Relaxed point defects in GaAs (F-43m)

Each is one defect in a periodic cell, named by the atoms that it adds and removes. Nearby atoms may have rearranged, and its site needn't be the most stable one. Unless it was free, the lattice is the bulk crystal's, which may come from another functional.

I in place of one As atom (As26Ga27I, charge -1, atomic moments summing to 0.6 μB), loosely relaxed in r2SCAN:
54
Lattice="-8.4997 0 8.4997 0 8.4997 8.4997 -8.4997 8.4997 0" pbc="T T T"
Ga -0.127 2.962 2.944
Ga -4.792 7.635 3.757
As -4.296 4.255 4.231
As -7.172 7.05 4.23
As -9.95 9.901 4.252
Ga -2.859 2.862 5.628
Ga -5.734 5.676 5.657
Ga -8.505 8.48 5.652
As -4.276 7.116 7.038
As -12.73 9.912 7.042
As -7.088 9.924 7.047
As -9.941 12.778 7.049
As -7.131 4.249 7.091
As -9.928 7.094 7.075
Ga -5.531 2.977 8.37
Ga -0.125 8.366 8.382
Ga -11.344 2.855 8.502
Ga -8.526 5.684 8.503
Ga -2.875 5.71 8.456
Ga -11.33 8.499 8.486
Ga -5.674 8.509 8.479
Ga -8.512 11.351 8.451
As -12.778 7.12 9.842
As -9.95 4.285 9.903
As -7.099 7.103 9.897
As -9.923 9.947 9.888
As -4.266 9.932 9.897
As -12.735 12.802 9.897
As -7.108 12.763 9.888
As -9.964 15.565 9.894
I -15.415 9.774 10.043
Ga -11.389 5.723 11.324
Ga -5.683 5.694 11.317
Ga -8.511 8.524 11.314
Ga -2.857 8.512 11.313
Ga -5.69 11.344 11.311
Ga -11.324 11.382 11.314
Ga -8.541 14.165 11.315
As -9.923 7.131 12.734
As -7.102 9.936 12.732
As -12.705 10.012 12.729
As -9.931 12.772 12.732
As -12.759 15.595 12.732
As -15.563 12.78 12.754
Ga -8.524 5.695 14.128
Ga -5.682 8.518 14.136
Ga -11.335 8.58 14.163
Ga -14.14 11.338 14.152
Ga -8.516 11.352 14.155
Ga -11.346 14.181 14.158
As -15.57 15.562 15.542
As -9.899 9.96 15.596
As -12.751 12.757 15.577
Ga -14.156 14.166 16.985

I in place of one As atom (As26Ga27I, charge +1, atomic moments summing to 0.5 μB), relaxed in r2SCAN:
54
Lattice="-8.4997 0 8.4997 0 8.4997 8.4997 -8.4997 8.4997 0" pbc="T T T"
Ga -0.167 3.007 2.988
Ga -5.095 7.935 3.423
As -4.27 4.259 4.237
As -7.155 7.031 4.286
As -9.941 9.901 4.267
Ga -2.849 2.861 5.647
Ga -5.684 5.661 5.673
Ga -8.497 8.504 5.681
Ga -5.667 11.332 5.683
As -12.727 9.89 7.047
As -7.132 4.262 7.077
As -9.93 7.094 7.07
As -4.266 7.106 7.062
As -7.092 9.928 7.078
As -9.928 12.763 7.068
Ga -5.5 3.006 8.309
Ga -0.161 8.326 8.313
Ga -8.509 5.701 8.497
Ga -2.853 5.688 8.463
Ga -11.311 8.51 8.497
Ga -5.672 8.511 8.487
Ga -8.511 11.348 8.48
Ga -2.857 11.342 8.501
Ga -5.669 14.144 8.5
As -12.714 7.055 9.85
As -9.933 4.275 9.884
As -7.097 7.109 9.903
As -9.92 9.938 9.902
As -4.266 9.932 9.905
As -12.737 12.787 9.917
As -7.099 12.753 9.903
As -9.947 15.567 9.918
I -15.498 9.832 10.015
Ga -11.336 5.674 11.333
Ga -5.686 5.698 11.308
Ga -8.512 8.518 11.321
Ga -2.856 8.52 11.309
Ga -5.679 11.346 11.32
Ga -11.317 11.355 11.318
Ga -8.516 14.151 11.321
As -9.923 7.108 12.739
As -7.095 9.931 12.73
As -9.932 12.767 12.731
As -12.751 15.588 12.729
As -12.688 9.994 12.79
As -15.562 12.778 12.768
Ga -8.524 5.685 14.147
Ga -5.676 8.514 14.122
Ga -8.507 11.345 14.134
Ga -11.318 8.526 14.179
Ga -11.341 14.176 14.153
As -15.547 15.557 15.546
As -9.912 9.965 15.584
As -12.752 12.761 15.574

I in place of one As atom (As63Ga64I, charge +2), relaxed in r2SCAN:
128
Lattice="-11.3329 0 11.3329 0 11.3329 11.3329 -11.3329 11.3329 0" pbc="T T T"
Ga -5.678 2.841 2.84
Ga -8.49 5.652 2.84
Ga -2.86 5.692 2.848
Ga -5.637 8.469 2.851
Ga -0.234 3.073 3.062
Ga -8.267 11.103 3.064
As -4.253 4.251 4.252
As -7.08 7.076 4.253
As -9.94 9.875 4.288
As -12.785 12.723 4.285
Ga -8.491 2.84 5.652
Ga -2.858 2.846 5.693
Ga -5.662 5.667 5.673
Ga -0.014 5.69 5.693
Ga -8.483 8.471 5.695
Ga -2.836 8.494 5.673
Ga -11.323 11.341 5.703
Ga -5.64 11.315 5.694
Ga -8.507 14.157 5.707
As -7.083 4.25 7.081
As -9.926 7.084 7.081
As -4.249 7.081 7.087
As -12.754 9.915 7.084
As -7.081 9.914 7.091
As -15.581 12.741 7.081
As -9.916 12.749 7.108
As -12.75 15.583 7.089
Ga -5.639 2.845 8.472
Ga -8.487 5.693 8.473
Ga -2.836 5.667 8.5
Ga -11.33 8.506 8.499
Ga -5.663 8.494 8.5
Ga -0.015 8.469 8.471
Ga -14.162 11.336 8.502
Ga -8.493 11.325 8.513
Ga -2.861 11.317 8.472
Ga -11.34 14.171 8.512
Ga -5.672 14.163 8.501
Ga -8.503 16.995 8.503
As -9.953 4.288 9.874
As -12.759 7.093 9.906
As -7.084 7.086 9.917
As -15.581 9.913 9.91
As -9.92 9.918 9.917
As -4.254 9.916 9.916
As -18.38 12.722 9.877
As -12.748 12.746 9.917
As -7.084 12.754 9.917
As -15.58 15.582 9.917
As -9.912 15.58 9.917
As -12.75 18.41 9.917
Ga -8.269 3.072 11.095
Ga -0.232 11.105 11.095
Ga -11.331 5.713 11.335
Ga -5.641 5.69 11.321
Ga -14.166 8.504 11.336
Ga -8.494 8.513 11.326
Ga -2.86 8.471 11.319
Ga -16.962 11.338 11.34
Ga -11.33 11.335 11.337
Ga -5.68 11.327 11.325
Ga -14.153 14.17 11.325
Ga -8.502 14.163 11.337
Ga -2.877 14.161 11.335
Ga -11.339 16.983 11.325
Ga -5.671 16.997 11.335
Ga -8.507 19.792 11.34
As -12.79 4.29 12.714
As -15.583 7.082 12.741
As -9.919 7.109 12.747
As -18.376 9.873 12.725
As -12.75 9.916 12.746
As -15.557 12.746 12.748
As -4.275 12.752 12.747
As -7.082 15.582 12.746
As -9.913 18.387 12.747
As -7.085 9.919 12.751
I -21.247 12.732 12.752
As -9.916 12.75 12.75
As -18.38 15.618 12.782
As -12.748 15.579 12.751
As -15.582 18.415 12.758
As -12.785 21.211 12.773
Ga -8.509 5.71 14.157
Ga -11.342 8.511 14.173
Ga -5.669 8.505 14.16
Ga -14.154 11.323 14.172
Ga -8.502 11.336 14.164
Ga -2.87 11.343 14.153
Ga -16.958 14.155 14.156
Ga -11.33 14.162 14.163
Ga -14.16 16.995 14.16
Ga -11.319 19.793 14.152
As -12.751 7.087 15.585
As -15.577 9.913 15.586
As -9.915 9.917 15.58
As -7.083 12.748 15.58
As -18.376 12.779 15.622
As -12.75 12.751 15.58
As -21.216 15.621 15.621
As -15.578 15.588 15.583
As -9.917 15.582 15.58
As -18.412 18.424 15.584
As -12.75 18.415 15.58
As -15.585 21.25 15.582
Ga -8.505 8.503 16.994
Ga -11.341 11.324 16.984
Ga -5.668 11.337 16.993
Ga -14.165 14.162 16.992
Ga -17 17.001 16.994
Ga -11.328 16.998 16.991
Ga -14.165 19.835 16.993
As -12.75 9.915 18.412
As -9.917 12.749 18.386
As -15.584 12.759 18.414
As -18.411 15.59 18.419
As -12.755 15.59 18.405
As -21.24 18.413 18.415
As -15.583 18.42 18.408
As -18.413 21.248 18.409
Ga -8.509 11.34 19.789
Ga -11.328 14.159 19.782
Ga -14.17 17.004 19.825
Ga -16.999 19.832 19.827
As -12.789 12.783 21.206
As -15.589 15.592 21.24
As -18.412 18.414 21.243
As -21.223 21.209 21.208

I in place of one As atom (As26Ga27I, charge +2), relaxed in HSE06:
54
Lattice="-8.4997 0 8.4997 0 8.4997 8.4997 -8.4997 8.4997 0" pbc="T T T"
Ga -5.662 2.833 2.837
Ga -2.83 5.668 2.86
Ga -0.22 3.059 3.044
Ga -5.444 8.277 3.042
As -4.252 4.246 4.254
As -7.105 7.056 4.28
As -9.94 9.893 4.282
Ga -2.832 2.848 5.676
Ga -5.649 5.667 5.676
Ga -0.012 5.669 5.675
Ga -8.482 8.515 5.694
Ga -2.829 8.489 5.675
Ga -5.68 11.319 5.693
As -7.127 4.282 7.057
As -9.918 7.083 7.065
As -4.249 7.088 7.093
As -12.72 9.874 7.057
As -7.081 9.917 7.1
As -9.911 12.748 7.094
Ga -5.45 3.053 8.266
Ga -0.207 8.287 8.271
Ga -8.493 5.71 8.507
Ga -2.83 5.669 8.494
Ga -11.293 8.505 8.507
Ga -5.662 8.502 8.503
Ga -8.498 11.333 8.503
Ga -2.866 11.33 8.506
Ga -5.667 14.126 8.506
As -9.945 4.286 9.877
As -12.715 7.05 9.878
As -7.086 7.102 9.916
As -9.902 9.914 9.916
As -4.258 9.922 9.916
As -7.075 12.735 9.916
As -12.727 12.775 9.943
As -9.933 15.56 9.943
I -15.58 9.919 9.956
Ga -5.68 5.697 11.318
Ga -8.499 8.503 11.338
Ga -2.853 8.515 11.319
Ga -11.308 11.319 11.318
Ga -8.481 14.138 11.319
As -7.08 9.918 12.738
As -9.919 12.754 12.735
As -12.742 15.58 12.736
As -9.909 7.09 12.754
As -12.722 9.942 12.78
As -15.555 12.779 12.779
Ga -5.667 8.504 14.124
Ga -8.494 11.331 14.124
Ga -11.33 14.167 14.149
As -9.939 9.961 15.557
As -12.743 12.752 15.564
As -15.535 15.554 15.556

I in place of one As atom (As26Ga27I, charge +1, atomic moments summing to 0.5 μB), relaxed in HSE06:
54
Lattice="-8.4997 0 8.4997 0 8.4997 8.4997 -8.4997 8.4997 0" pbc="T T T"
Ga -5.672 2.849 2.828
Ga -0.158 2.998 2.975
Ga -5.095 7.935 3.424
As -4.266 4.27 4.24
As -7.164 7.04 4.273
As -9.934 9.899 4.263
Ga -2.848 2.857 5.646
Ga -5.693 5.672 5.663
Ga -8.494 8.507 5.687
Ga -5.67 11.329 5.688
As -7.133 4.264 7.073
As -9.927 7.092 7.071
As -4.26 7.1 7.051
As -12.731 9.89 7.052
As -7.089 9.925 7.089
As -9.929 12.766 7.066
Ga -5.515 2.998 8.318
Ga -0.153 8.344 8.322
Ga -8.503 5.703 8.502
Ga -2.854 5.689 8.47
Ga -11.306 8.513 8.499
Ga -5.664 8.502 8.483
Ga -8.512 11.349 8.481
Ga -2.859 11.338 8.506
Ga -5.672 14.139 8.502
As -12.726 7.065 9.842
As -9.933 4.276 9.882
As -7.095 7.115 9.904
As -9.911 9.935 9.905
As -4.274 9.929 9.905
As -7.097 12.745 9.906
As -12.742 12.78 9.919
As -9.941 15.572 9.92
I -15.477 9.812 10.042
Ga -11.344 5.681 11.322
Ga -5.688 5.7 11.306
Ga -8.515 8.511 11.328
Ga -2.858 8.523 11.306
Ga -11.311 11.356 11.314
Ga -8.517 14.144 11.317
As -9.934 7.103 12.743
As -7.093 9.929 12.725
As -9.931 12.767 12.737
As -12.752 15.59 12.728
As -12.698 10.002 12.775
As -15.559 12.771 12.762
Ga -8.52 5.684 14.146
Ga -5.678 8.516 14.122
Ga -8.502 11.34 14.133
Ga -11.33 8.535 14.168
Ga -11.342 14.178 14.155
As -9.916 9.967 15.579
As -12.75 12.758 15.574
As -15.547 15.562 15.552

I in place of one As atom (As26Ga27I), relaxed in HSE06:
54
Lattice="-8.4997 0 8.4997 0 8.4997 8.4997 -8.4997 8.4997 0" pbc="T T T"
Ga -0.147 2.987 2.947
Ga -4.818 7.661 3.733
As -4.293 4.262 4.23
As -7.173 7.051 4.234
As -9.931 9.903 4.258
Ga -2.859 2.866 5.626
Ga -5.727 5.676 5.655
Ga -8.491 8.475 5.665
As -4.27 7.111 7.039
As -12.726 9.898 7.045
As -7.144 4.252 7.093
As -9.933 7.099 7.073
As -7.085 9.921 7.058
As -9.931 12.767 7.054
Ga -5.531 2.977 8.333
Ga -0.134 8.356 8.336
Ga -2.864 5.699 8.449
Ga -11.349 2.86 8.507
Ga -14.153 5.661 8.5
Ga -8.525 5.693 8.505
Ga -11.324 8.495 8.499
Ga -5.667 8.505 8.476
Ga -8.505 11.344 8.463
As -12.796 7.137 9.837
As -9.959 4.302 9.909
As -7.1 7.112 9.895
As -9.919 9.942 9.892
As -4.271 9.936 9.895
As -12.738 12.784 9.905
As -7.104 12.757 9.893
As -9.947 15.567 9.906
I -15.44 9.768 10.068
Ga -11.408 5.741 11.323
Ga -5.69 5.695 11.299
Ga -8.512 8.522 11.318
Ga -2.854 8.526 11.299
Ga -5.687 11.345 11.316
Ga -11.312 11.367 11.323
Ga -8.526 14.151 11.326
As -9.932 7.13 12.732
As -7.1 9.934 12.728
As -12.707 10.015 12.733
As -9.935 12.774 12.734
As -12.753 15.591 12.723
As -15.563 12.768 12.758
Ga -8.531 5.694 14.125
Ga -5.68 8.518 14.124
Ga -8.51 11.349 14.144
Ga -11.334 8.574 14.161
Ga -14.137 11.325 14.165
Ga -11.345 14.18 14.16
As -15.556 15.556 15.542
As -9.902 9.977 15.599
As -12.758 12.763 15.576

I in place of one As atom (As26Ga27I, charge -2), loosely relaxed in HSE06:
54
Lattice="-8.4997 0 8.4997 0 8.4997 8.4997 -8.4997 8.4997 0" pbc="T T T"
Ga -8.474 8.522 0.461
Ga -0.499 1.982 2.023
Ga -6.507 8.022 2.037
Ga -5.647 2.85 2.8
As -4.23 4.269 4.233
As -7.147 7.083 4.239
As -9.917 9.852 4.235
Ga -2.738 2.88 5.605
Ga -5.622 5.759 5.609
Ga -5.703 0.027 5.731
Ga -8.473 2.787 5.729
Ga -11.324 5.668 5.733
Ga -8.5 8.498 5.702
As -7.054 4.337 7.037
As -12.648 9.939 7.036
As -9.898 7.094 7.146
As -4.205 7.145 7.057
As -7.054 9.946 7.065
As -9.86 12.798 7.064
Ga -5.305 3.185 8.246
Ga -11.311 2.872 8.446
Ga -14.121 5.698 8.457
Ga -2.789 5.718 8.455
Ga -5.66 8.511 8.497
Ga -8.485 11.343 8.498
Ga -8.475 5.661 8.564
Ga -11.326 8.519 8.567
As -9.918 4.235 9.94
As -4.209 9.913 9.916
As -7.081 12.792 9.917
As -12.759 7.096 9.954
As -7.044 7.089 9.958
As -9.901 9.954 9.959
As -12.601 12.899 9.986
As -10.003 15.491 9.998
I -14.804 10.734 10.507
Ga -11.284 5.71 11.367
Ga -8.503 8.489 11.36
Ga -8.57 14.089 11.416
Ga -11.409 16.925 11.415
Ga -11.373 11.267 11.459
Ga -14.229 14.124 11.465
As -12.787 9.78 12.749
As -7.057 9.938 12.746
As -9.889 7.107 12.833
As -15.714 12.723 12.773
As -9.932 12.69 12.846
As -12.803 15.562 12.849
Ga -14.126 11.368 14.065
Ga -11.264 8.652 14.197
Ga -16.854 14.242 14.216
As -12.77 12.734 15.572
As -9.784 9.86 15.71
As -15.63 15.725 15.717

I in place of one As atom (As26Ga27I, charge -1, atomic moments summing to 0.5 μB), relaxed in HSE06:
54
Lattice="-8.4997 0 8.4997 0 8.4997 8.4997 -8.4997 8.4997 0" pbc="T T T"
Ga -0.115 2.952 2.936
Ga -4.814 7.657 3.725
As -4.287 4.27 4.23
As -7.179 7.068 4.21
As -9.941 9.898 4.247
Ga -2.863 2.854 5.628
Ga -5.74 5.691 5.639
Ga -8.499 8.481 5.654
As -4.267 7.107 7.029
As -9.945 12.779 7.046
As -7.119 4.248 7.085
As -9.925 7.098 7.076
As -12.734 9.914 7.056
As -7.09 9.926 7.055
Ga -5.536 2.976 8.398
Ga -0.122 8.374 8.414
Ga -11.341 2.847 8.498
Ga -14.158 5.667 8.49
Ga -8.517 5.681 8.499
Ga -2.873 5.708 8.471
Ga -11.327 8.501 8.491
Ga -5.668 8.5 8.469
Ga -8.514 11.354 8.455
As -12.794 7.136 9.83
As -9.943 4.279 9.901
As -7.095 7.107 9.898
As -9.918 9.944 9.892
As -4.271 9.927 9.894
As -12.734 12.802 9.905
As -7.104 12.758 9.891
As -9.965 15.564 9.902
I -15.385 9.759 10.063
Ga -11.398 5.73 11.298
Ga -5.686 5.693 11.321
Ga -8.515 8.514 11.319
Ga -2.86 8.512 11.317
Ga -5.68 11.347 11.315
Ga -11.32 11.379 11.314
Ga -8.539 14.16 11.315
As -9.939 7.121 12.732
As -7.1 9.934 12.725
As -12.724 10.019 12.708
As -9.932 12.772 12.736
As -12.763 15.595 12.735
As -15.566 12.774 12.755
Ga -8.519 5.702 14.133
Ga -5.684 8.522 14.141
Ga -11.349 8.585 14.145
Ga -14.142 11.332 14.153
Ga -8.512 11.346 14.156
Ga -11.347 14.181 14.164
As -9.9 9.946 15.592
As -12.758 12.755 15.579
As -15.57 15.57 15.555
